Relaxed structures: amorphous In50Zn30Sn20 oxide

A learned potential made each cell by melting and quenching, and DFT then relaxed it at 0 K.

A cell of the glass, with its volume free (In20O58Sn8Zn12), relaxed in r2SCAN+rVV10:
98
Lattice="10.8078 0 0 0 10.8078 0 0 0 10.8078" pbc="T T T"
O 2.134 9.51 0.077
Sn 1.228 3.933 0.385
O 8.008 0.17 0.51
O 7.318 7.541 0.452
Zn 7.556 5.587 0.647
Zn 3.985 1.779 0.675
O 4.039 7.089 0.689
In 10.658 6.79 0.773
In 9.37 9.541 0.755
O 5.877 4.796 1.316
O 0.068 0.09 1.359
O 2.939 3.299 1.351
Zn 6.408 2.981 1.513
In 5.639 8.351 1.574
O 1.235 5.495 1.726
O 9.134 5.756 1.873
Zn 7.093 0.541 2.088
O 5.345 1.371 2.123
In 1.813 9.834 2.146
Zn 9.957 1.571 2.179
O 0.304 3.111 2.188
In 2.808 6.887 2.342
O 0.96 7.907 2.29
O 2.825 0.812 2.41
O 8.067 2.317 2.404
O 9.155 8.778 2.727
O 3.846 8.984 2.693
Zn 8.297 7.062 3.123
O 6.323 9.922 3.186
In 2.245 2.694 3.325
In 10.478 4.848 3.311
Zn 5.695 5.194 3.256
O 6.368 7.094 3.298
Sn 4.416 0.197 3.545
O 3.852 5.649 3.596
O 9.344 0.707 4.015
Zn 8.264 9.892 4.045
O 1.103 9.965 4.112
O 6.498 3.711 4.254
In 0.172 8.132 4.32
Sn 8.193 2.43 4.463
O 1.518 4.512 4.454
O 4.022 1.975 4.579
O 9.614 6.594 4.551
O 9.573 3.746 4.827
In 5.725 8.412 4.848
O 1.041 1.926 4.894
O 2.029 7.47 5.11
O 4.363 9.949 5.263
Sn 2.926 5.707 5.387
Sn 0.191 0.243 5.504
O 6.884 1.321 5.521
O 7.584 8.968 5.614
Sn 5.437 2.815 5.778
O 4.523 7.122 6.055
O 10.251 9.174 6.136
In 0.541 3.518 6.172
O 4.249 4.437 6.263
Zn 8.857 7.546 6.335
In 3.013 8.766 6.522
O 9.557 1.076 6.629
Zn 7.841 0.004 6.82
O 1.708 10.472 6.882
O 6.729 3.943 7.037
O 1.869 5.126 7.069
In 5.643 5.846 7.391
O 4.748 2.051 7.582
O 1.883 2.357 7.555
O 10.004 3.72 7.709
O 7.579 6.689 7.719
O 10.287 6.922 7.655
Sn 3.152 0.799 7.815
O 4.081 9.87 8.068
In 3.197 3.807 8.204
In 0.072 8.885 8.252
O 2.023 7.946 8.365
O 7.476 9.789 8.425
In 9.19 5.399 8.544
O 7.734 1.663 8.624
In 9.837 1.855 8.592
Zn 1.266 6.139 8.635
Sn 6.558 3.239 8.928
O 5.003 7.192 8.904
O 5.008 4.516 9.064
O 10.528 10.728 9.132
In 6.846 8.045 9.271
In 6.584 0.274 9.804
O 3.071 1.295 9.802
In 3.625 8.582 9.767
O 7.834 4.506 9.856
O 2.544 4.869 9.905
O 10.793 5.351 10.058
O 10.028 8.18 10.216
O 0.278 2.419 10.273
In 1.218 0.539 10.422
O 5.828 2.163 10.5
O 5.431 9.523 10.618
Zn 4.397 5.329 10.749

A cell of the glass, with its volume free (In20O58Sn8Zn12), relaxed in r2SCAN+rVV10:
98
Lattice="10.7689 0 0 0 10.7689 0 0 0 10.7689" pbc="T T T"
In 0.438 8.291 0.039
Zn 7.636 4.48 0.223
O 6.442 5.986 0.229
O 9.94 1.141 0.383
O 1.389 2.727 0.541
In 8.351 10.478 0.628
Zn 8.152 7.199 0.844
In 3.181 3.735 1.01
O 1.564 0.053 1.183
O 3.727 5.726 1.158
O 9.453 8.82 1.237
In 0.027 4.789 1.252
O 4.553 2.241 1.528
O 7.522 3.419 1.757
O 6.69 7.981 1.898
O 4.272 10.256 1.878
Sn 0.419 1.526 2.037
Sn 5.381 6.496 2.006
O 1.224 8.003 1.965
O 9.271 6.026 2.176
Zn 2.56 9.346 2.3
O 7.274 0.211 2.418
In 6.279 2.138 2.739
O 10.23 3.224 2.68
O 1.621 4.813 2.694
Zn 5.897 9.549 2.672
In 10.138 7.855 3.028
Zn 3.663 1.046 3.058
Zn 2.227 6.612 3.052
O 3.904 7.553 3.087
O 10.604 0.23 3.448
O 1.93 2.084 3.411
In 8.281 4.378 3.405
O 6.059 5.18 3.397
In 8.665 0.361 4.052
O 2.773 10.179 4.136
O 7.825 2.305 4.237
Sn 0.701 3.793 4.25
O 8.892 8.949 4.222
O 0.806 7.194 4.43
O 4.949 1.996 4.497
O 5.781 8.922 4.522
O 9.726 4.824 4.872
In 1.319 0.579 5.069
In 3.834 8.677 5.096
In 5.672 5.547 5.428
O 0.059 2.268 5.465
O 7.529 6.604 5.497
O 2.101 4.334 5.611
Sn 7.434 8.672 5.569
Zn 3.734 2.967 5.686
O 7.454 10.732 5.699
O 4.005 6.754 5.825
In 6.734 1.909 6.096
O 7.015 3.994 6.077
In 0.15 7.918 6.185
O 0.705 9.972 6.523
O 2.554 1.657 6.556
Sn 8.588 5.082 6.595
O 4.497 4.389 6.901
O 9.104 8.814 6.917
Sn 2.875 5.677 7.139
O 3.664 9.413 7.144
In 0.92 2.96 7.234
O 9.812 6.488 7.376
O 1.629 7.241 7.519
O 6.611 8.559 7.47
Zn 3.708 0.547 7.619
O 8.343 1.178 7.817
O 5.495 1.318 7.776
O 9.686 3.847 7.777
In 9.931 10.583 7.848
O 7.343 5.927 8.164
O 1.681 4.542 8.323
Zn 4.818 8.225 8.299
Zn 2.123 8.977 8.298
Sn 8.288 7.696 8.456
In 6.772 10.552 8.54
O 0.211 1.625 8.665
O 4.078 6.464 8.716
In 5.592 5 8.981
In 10.647 5.425 9.021
O 0.582 9.842 9.321
In 8.865 2.466 9.389
O 8.474 9.551 9.383
O 6.911 3.432 9.453
O 3.279 0.748 9.606
O 5.445 9.396 9.685
O 4.139 3.728 9.898
In 5.289 2.039 10.044
O 9.417 7.052 9.991
Sn 1.326 0.884 10.138
O 2.625 8.517 10.233
O 7.047 0.968 10.37
Zn 2.973 6.621 10.378
O 9.551 4.19 10.462
O 1.056 6.098 10.659
Zn 3.99 9.91 10.757

A cell of the glass, with its volume free (In20O58Sn8Zn12), relaxed in r2SCAN+rVV10:
98
Lattice="10.8867 0 0 0 10.8867 0 0 0 10.8867" pbc="T T T"
In 3.597 4.725 0.03
In 8.63 9.024 0.014
O 4.199 6.859 0.187
In 6.298 6.418 0.435
Sn 5.775 2.365 0.534
O 6.585 8.553 0.528
O 6.251 0.33 0.642
In 2.905 1.012 0.742
O 9.702 2.061 0.712
In 3.119 8.547 0.81
Sn 0.393 3.443 1.026
O 5.439 4.468 0.973
O 1.957 4.701 1.21
Zn 9.22 5.988 1.247
O 2.014 10.248 1.589
O 1.287 1.909 1.923
O 4.39 1.86 1.939
O 7.189 2.825 1.922
O 9.584 7.779 1.871
In 0.12 9.328 1.899
O 8.49 10.157 1.912
Sn 6.367 9.798 2.167
In 8.504 1.309 2.318
O 10.422 4.757 2.318
O 7.378 6.129 2.272
O 1.684 7.904 2.302
O 4.429 9.348 2.383
Zn 1.433 6.044 2.497
In 6.409 4.428 3.013
O 6.723 0.52 3.458
O 9.876 2.197 3.641
In 2.719 9.621 3.586
In 8.588 7.694 3.716
O 6.671 8.48 3.712
O 2.853 6.048 3.821
O 0.566 10.207 3.788
Sn 0.943 1.42 3.94
In 4.786 1.522 3.929
O 2.847 0.763 4.209
O 4.772 3.641 4.202
Sn 9.777 4.181 4.227
O 1.347 3.398 4.312
O 9.811 6.213 4.468
O 7.758 4.188 4.601
Sn 2.993 4.343 4.791
Zn 5.445 7.732 5.026
O 8.988 9.3 5.084
O 3.696 8.744 5.314
In 7.354 10.588 5.302
Zn 2.462 7.145 5.482
O 5.334 0.682 5.711
O 0.263 0.929 5.807
In 10.876 9.72 5.877
O 10.233 4.153 6.138
O 0.825 7.848 6.051
Zn 7.506 5.102 6.3
O 5.796 6.252 6.33
Zn 10.409 6.377 6.33
O 6.218 9.155 6.307
O 2.859 5.451 6.409
O 8.039 0.951 6.808
Sn 4.454 10.106 6.823
In 10.754 2.428 7.14
O 8.452 6.739 7.099
O 4.828 3.208 7.38
Zn 4.529 5.097 7.393
O 2.694 10.873 7.357
O 1.779 3.077 7.587
In 6.542 2.118 7.667
In 6.72 7.814 7.782
O 8.093 4.046 7.976
O 10.706 9.648 8.035
O 10.781 5.964 8.229
Zn 8.965 10.699 8.157
O 5.161 0.547 8.32
In 3.336 1.953 8.348
O 4.71 8.589 8.345
Zn 1.357 4.719 8.536
O 9.8 1.5 8.766
Sn 8.745 5.809 8.922
Zn 0.095 7.813 8.933
O 3.23 5.351 8.975
O 7.623 9.547 9.02
Zn 3.554 7.254 9.123
In 1.789 10.08 9.056
O 6.737 6.397 9.289
O 1.88 8.119 9.723
O 6.901 2.288 9.775
In 5.679 10.075 9.844
O 1.706 1.12 9.855
In 8.828 3.03 9.876
O 0.111 3.832 9.994
O 9.444 7.336 10.047
O 3.966 2.616 10.345
Zn 10.745 0.884 10.394
O 3.675 10.174 10.425
O 8.463 4.907 10.741
O 10.533 9.926 10.827

A cell of the glass, with its volume free (In20O58Sn8Zn12), relaxed in r2SCAN+rVV10:
98
Lattice="10.9192 0 0 0 10.9192 0 0 0 10.9192" pbc="T T T"
O 2 7.715 0.472
Sn 7.123 2.658 0.622
O 2.624 2.47 0.694
O 0.545 4.462 0.739
In 4.996 5.752 0.902
In 2.477 0.429 1.034
In 10.689 2.371 0.952
O 4.18 10.105 1.094
O 0.322 0.309 1.372
O 6.406 4.267 1.613
In 7.849 7.741 1.633
O 7.593 9.759 1.568
O 8.77 2.195 1.846
O 5.941 1.533 1.9
O 9.252 5.94 1.973
Zn 5.841 10.5 2.019
O 3.244 5.777 2.119
In 2.216 4.005 2.187
Zn 2.202 7.464 2.324
O 6.161 6.739 2.39
O 0.351 8.038 2.873
O 0.804 2.628 2.962
O 2.371 0.045 3.133
In 7.501 5.146 3.179
In 0.373 10.116 3.241
Zn 8.766 1.272 3.449
In 5.471 2.467 3.741
O 3.539 3.235 3.653
Sn 10.193 6.509 3.744
O 8.341 7.403 3.764
Zn 5.367 7.665 3.836
O 0.986 5.354 3.91
O 3.334 7.872 3.875
O 5.703 9.631 3.921
Zn 2.357 1.777 4.031
O 10.132 0.409 4.395
Zn 0.003 3.548 4.391
O 9.253 4.592 4.353
In 3.539 9.901 4.451
O 7.257 1.448 4.568
O 6.243 4.242 4.553
In 2.492 6.3 4.934
O 4.616 0.829 4.999
O 1.31 9.73 5.311
O 5.894 7.048 5.53
Sn 6.472 10.803 5.48
O 10.091 7.032 5.707
In 7.932 7.485 5.831
O 2.281 1.836 5.967
O 3.723 5.249 6.122
In 0.308 0.71 6.171
O 10.716 2.82 6.212
O 7.936 9.588 6.184
Sn 5.785 5.161 6.338
In 8.891 3.879 6.439
Zn 3.27 3.381 6.489
O 3.795 9.472 6.489
O 7.709 5.493 6.664
O 1.659 6.843 6.822
In 3.717 0.604 7.106
O 5.185 3.313 7.084
Sn 1.94 8.947 7.139
O 5.925 0.41 7.316
O 7.912 2.619 7.719
Sn 10.561 6.719 7.657
O 1.704 10.905 7.715
O 9.826 0.427 7.764
O 10.176 4.808 7.945
O 8.664 7.582 7.935
O 0.099 8.695 8.026
Zn 0.588 3.415 8.132
Sn 8.882 9.626 8.096
O 2.42 3.989 8.236
O 5.436 6.098 8.153
In 3.352 6.029 8.255
Sn 6.137 2.074 8.462
O 2.894 8.029 8.737
O 4.175 1.422 8.949
Zn 9.111 2.083 9.117
O 7.154 9.423 9.133
In 6.755 7.35 9.176
Zn 0.539 0.339 9.266
O 0.098 2.168 9.659
O 0.1 6.597 9.763
In 3.568 3.154 9.902
O 9.742 9.901 10.039
O 7.449 1.223 10.051
O 5.737 3.289 10.085
O 3.478 5.244 10.321
In 0.432 8.648 10.344
O 1.916 10.19 10.273
In 3.681 8.812 10.493
O 8.762 3.529 10.567
O 8.077 6.813 10.687
O 5.287 7.519 10.71
Zn 7.868 10.355 10.721
Zn 1.686 5.827 10.83
In 9.589 5.368 10.854

A cell of the glass, with its volume free (In20O58Sn8Zn12), relaxed in r2SCAN+rVV10:
98
Lattice="10.9005 0 0 0 10.9005 0 0 0 10.9005" pbc="T T T"
O 4.004 0.653 0.022
O 9.876 0.079 0.357
O 9.627 5.637 0.419
O 6.869 10.466 0.523
O 0.851 2.054 0.559
O 6.049 7.79 0.586
Zn 4.156 7.075 0.686
O 8.601 8.242 0.656
O 5.743 2.626 0.818
In 7.538 6.325 1.066
Sn 10.465 7.451 1.051
O 4.173 5.256 1.16
O 9.027 3.042 1.322
In 2.169 4.409 1.355
Sn 0.752 0.175 1.578
O 1.095 6.129 1.723
O 3.611 8.732 1.672
O 0.67 8.988 1.771
In 4.229 1.721 2.019
In 8.511 10.663 1.974
In 5.712 9.166 2.139
In 7.183 3.13 2.289
In 10.035 4.653 2.363
O 6.743 5.219 2.633
O 2.336 0.663 2.785
O 9.541 6.671 2.786
O 5.15 0.113 2.893
O 3.085 3.319 2.902
In 2.052 7.952 2.984
O 10.296 0.266 3.074
O 0.368 3.222 3.2
O 7.656 9.295 3.207
O 7.853 1.33 3.272
In 4.666 4.762 3.252
O 5.578 2.789 3.689
O 3.12 6.267 3.711
O 5.594 7.948 3.858
O 8.687 4.015 4.032
In 9.626 2.139 4.072
In 3.764 10.594 4.344
In 1.838 2.391 4.495
O 0.379 8.665 4.471
Zn 10.008 7.165 4.584
Zn 6.492 1.339 4.723
O 2.992 8.774 4.786
Zn 10.422 10.301 4.936
In 7.351 5.242 5.041
Sn 7.018 8.844 5.065
O 5.288 5.395 5.154
Sn 4.247 7.142 5.164
O 5.784 10.54 5.434
O 10.826 1.278 5.524
O 8.141 7.17 5.452
O 2.809 0.885 5.67
O 1.313 3.689 6.084
Zn 1.378 8.2 6.126
O 8.68 9.751 6.099
O 10.831 6.765 6.342
O 7.621 1.602 6.412
O 5.529 8.111 6.465
O 2.928 6.903 6.723
Zn 1.489 5.436 6.806
O 7.386 4.554 7.057
Zn 9.303 7.82 7.173
Zn 5.304 10.146 7.236
Zn 2.435 10.718 7.345
In 0.346 2.367 7.369
Sn 8.35 0.243 7.73
Zn 6.806 2.833 7.7
O 1.155 9.205 7.797
O 10.241 0.713 8.295
O 2.041 1.502 8.255
In 4.366 7.584 8.268
O 3.832 9.756 8.317
Sn 6.959 5.82 8.545
O 8.816 6.527 8.535
O 4.946 5.565 8.602
O 1.37 5.666 8.731
O 6.574 10.486 8.664
O 5.297 2.604 8.848
O 6.451 7.758 8.844
O 8.889 9.348 8.754
O 10.396 3.414 8.981
Zn 1.641 7.538 8.973
O 7.946 1.718 9.28
In 10.348 5.449 9.319
In 10.825 9.893 9.426
O 3.26 7.778 10.03
In 6.046 1.15 10.139
Sn 2.366 1.622 10.146
O 0.087 7.871 10.081
Sn 7.362 8.978 10.08
In 4.94 4.177 10.243
In 9.661 2.133 10.442
O 6.96 5.017 10.393
O 2.978 3.441 10.608
O 1.602 10.585 10.589
Zn 3.327 9.62 10.684

A cell of the glass, with its volume free (In20O58Sn8Zn12), relaxed in r2SCAN+rVV10:
98
Lattice="10.855 0 0 0 10.855 0 0 0 10.855" pbc="T T T"
O 6.171 1.17 0.044
In 6.817 8.266 0.135
O 1.049 1.864 0.158
Zn 10.84 0.281 0.3
O 1.887 10.018 0.271
O 1.067 7.335 0.444
Zn 6.989 5.181 0.595
O 3.893 2.855 0.713
O 3.798 6.597 0.735
Sn 2.855 1.02 0.803
In 2.968 4.709 0.784
In 7.871 0.393 1.016
O 0.88 4.414 1.242
O 8.978 5.345 1.193
In 2.757 8.436 1.325
Sn 10.719 6.196 1.603
Zn 5.633 2.073 1.726
O 6.491 6.689 1.75
O 7.207 9.327 1.865
O 9.775 10.837 1.862
O 9.689 7.854 2.143
O 4.268 0.608 2.194
O 6.42 3.833 2.164
O 1.724 1.131 2.53
In 0.374 2.688 2.473
O 9.219 2.531 2.607
Zn 4.744 6.562 2.631
Zn 8.33 4.216 2.684
O 3.541 4.749 2.82
O 6.907 0.874 2.925
O 4.101 8.391 2.87
O 1.454 9.045 3.025
In 7.799 7.448 3.141
In 5.543 10.003 3.141
Sn 10.395 9.498 3.164
O 0.661 6.061 3.527
In 5.297 3.944 3.905
O 8.526 5.6 4.142
In 2.941 1.263 4.224
In 8.389 1.476 4.33
O 1.395 3.048 4.379
In 2.261 4.948 4.399
Zn 2.809 8.868 4.383
O 6.393 8.346 4.525
O 4.892 5.872 4.581
O 9.115 8.467 4.561
O 10.162 0.033 4.659
O 4.115 10.437 4.716
O 6.946 3.197 4.961
O 4.265 2.603 5.128
In 10.3 6.798 5.072
O 9.553 2.936 5.356
O 0.841 8.37 5.704
O 7.24 0.506 5.865
Sn 8.288 4.411 5.91
O 1.713 0.682 5.958
O 3.628 8.071 5.973
In 7.651 9.326 5.976
Sn 5.431 7.022 6.09
In 0.431 2.468 6.259
O 2.097 5.311 6.396
Sn 0.139 10.179 6.437
Zn 4.659 9.786 6.464
In 5.872 2.032 6.565
O 9.905 5.452 6.557
O 7.045 5.873 6.634
In 2.071 7.259 7.139
O 6.069 8.605 7.179
O 9.27 9.315 7.276
O 10.143 0.933 7.487
O 4.779 0.44 7.601
O 7.593 3.308 7.557
Zn 3.181 4.312 7.774
O 4.537 6.061 7.767
O 1.721 2.716 7.879
In 2.694 0.805 7.972
O 4.83 3.257 8.056
O 1.333 10.031 8.108
In 6.292 4.892 8.373
Zn 10.18 5.773 8.43
O 0.284 7.321 8.361
Sn 9.019 10.651 8.797
O 2.78 8.048 8.926
O 9.892 4.169 9.287
Zn 8.359 2.966 9.421
O 2.473 4.762 9.594
In 4.439 7.144 9.629
Zn 5.367 10.621 9.642
In 0.87 3.45 9.736
Sn 1.014 8.67 9.664
O 7.376 9.911 9.691
O 3.639 0.91 9.819
O 6.503 6.541 9.833
Zn 5.067 2.561 9.92
O 6.719 3.815 10.129
O 10.178 9.635 10.084
O 9.032 1.297 10.188
O 4.865 8.982 10.626
